Relaxed surfaces of SnBaHgTe4 (I222)

Miller indices refer to the conventional cell with roughly a = 8.6 Å, b = 8.5 Å, c = 7.2 Å. A slab's termination, or an adsorbate's site, needn't be the most stable one. Unless it was free, the lattice is the bulk crystal's, which may come from another functional.

A (010) slab (4 Ba, 4 Hg, 4 Sn and 16 Te atoms), relaxed in r2SCAN+rVV10:
28
Lattice="7.0966 0 0 0 8.7055 0 0 0 31.4585" pbc="T T F"
Te 5.515 1.619 7.824
Te 1.582 7.086 7.824
Hg 3.548 0 9.038
Sn 0 0 9.402
Ba 0 4.353 9.577
Te 1.787 1.568 10.837
Te 5.31 7.138 10.837
Te 5.241 2.767 12.114
Te 1.856 5.938 12.114
Ba 3.548 0 13.592
Hg 0 4.353 13.64
Sn 3.548 4.353 13.64
Te 1.847 2.772 15.159
Te 5.249 5.933 15.159
Te 5.396 1.58 16.299
Te 1.701 7.125 16.299
Sn 0 0 17.818
Hg 3.548 0 17.818
Ba 0 4.353 17.866
Te 1.693 1.585 19.345
Te 5.404 7.12 19.345
Te 5.335 2.785 20.622
Te 1.761 5.921 20.622
Ba 3.548 0 21.882
Sn 3.548 4.353 22.057
Hg 0 4.353 22.42
Te 1.967 2.734 23.634
Te 5.13 5.972 23.634

A (100) slab (4 Ba, 4 Hg, 4 Sn and 16 Te atoms), relaxed in r2SCAN+rVV10:
28
Lattice="7.0966 0 0 0 8.4 0 0 0 32.0151" pbc="T T F"
Te 1.729 1.551 7.855
Te 5.368 6.849 7.855
Sn 0 0 9.348
Hg 3.548 0 9.422
Ba 3.548 4.2 9.567
Te 5.435 1.529 10.989
Te 1.662 6.871 10.989
Te 1.867 2.668 12.273
Te 5.23 5.732 12.273
Ba 0 0 13.806
Hg 0 4.2 13.829
Sn 3.548 4.2 13.868
Te 5.26 2.668 15.425
Te 1.837 5.732 15.425
Te 1.711 1.532 16.59
Te 5.385 6.868 16.59
Sn 0 0 18.147
Hg 3.548 0 18.186
Ba 3.548 4.2 18.209
Te 5.415 1.532 19.742
Te 1.681 6.868 19.742
Te 1.887 2.671 21.026
Te 5.21 5.729 21.026
Ba 0 0 22.448
Hg 0 4.2 22.593
Sn 3.548 4.2 22.667
Te 5.277 2.649 24.16
Te 1.819 5.751 24.16

A (121) slab (4 Ba, 4 Hg, 4 Sn and 16 Te atoms), relaxed in r2SCAN+rVV10 with the first 14 atoms held:
28
Lattice="7.0126 0 0 -1.8127 11.0843 0 0 0 27.4835" pbc="T T F"
Sn 1.609 5.954 11.238
Te 5.867 5.656 11.426
Te 5.953 0.82 11.957
Te 2.404 8.41 12.261
Te 2.646 3.797 12.647
Hg -0.186 3.388 12.907
Ba -1.093 8.93 12.907
Sn 5.031 0.823 14.576
Te 2.277 0.526 14.764
Te 0.55 6.774 15.296
Te 5.826 3.279 15.599
Te 4.255 9.751 15.985
Ba 2.329 3.799 16.245
Hg 1.423 9.342 16.245
Te 2.527 10.858 8.037
Te 0.758 2.74 8.613
Te 2.412 5.949 8.607
Sn 6.927 0.216 8.695
Te -0.803 8.903 9.298
Hg 3.348 8.469 9.465
Ba 4.231 3.016 9.615
Sn -0.456 6.725 17.921
Te 3.872 6.454 18.248
Te 3.646 1.522 18.844
Te 0.346 9.192 18.968
Hg 5.617 3.234 19.092
Ba 3.799 9.797 19.27
Te 0.822 4.72 19.373

A (130) slab (4 Ba, 4 Hg, 4 Sn and 16 Te atoms), relaxed in r2SCAN+rVV10 with the first 11 atoms held:
28
Lattice="7.0966 0 0 -3.5483 13.7171 0 0 0 27.6747" pbc="T T F"
Te 1.851 12.683 11.778
Hg 0 5.43 12.505
Sn 3.548 5.43 12.505
Te -1.697 11.894 13.231
Te -1.851 7.401 13.477
Ba 3.548 1.286 13.837
Te 1.697 8.889 14.198
Te 1.851 4.395 14.444
Sn 0 10.859 15.17
Hg 3.548 10.859 15.17
Te 5.4 3.606 15.897
Te 5.573 0.934 7.847
Te -1.952 11.559 8.747
Ba 0.095 3.843 8.927
Hg 0.138 13.238 9.568
Sn -3.46 13.615 9.847
Te 1.954 6.457 10.403
Te 1.977 1.767 10.654
Ba 3.563 9.634 11.382
Te 5.216 3.424 11.515
Te 1.718 12.787 16.114
Ba -0.037 6.603 16.468
Te 1.732 0.663 16.794
Te -1.671 9.744 17.033
Sn 0.017 2.583 17.825
Hg 3.504 2.362 18.205
Te 1.704 4.6 18.68
Te 5.551 1.648 19.838
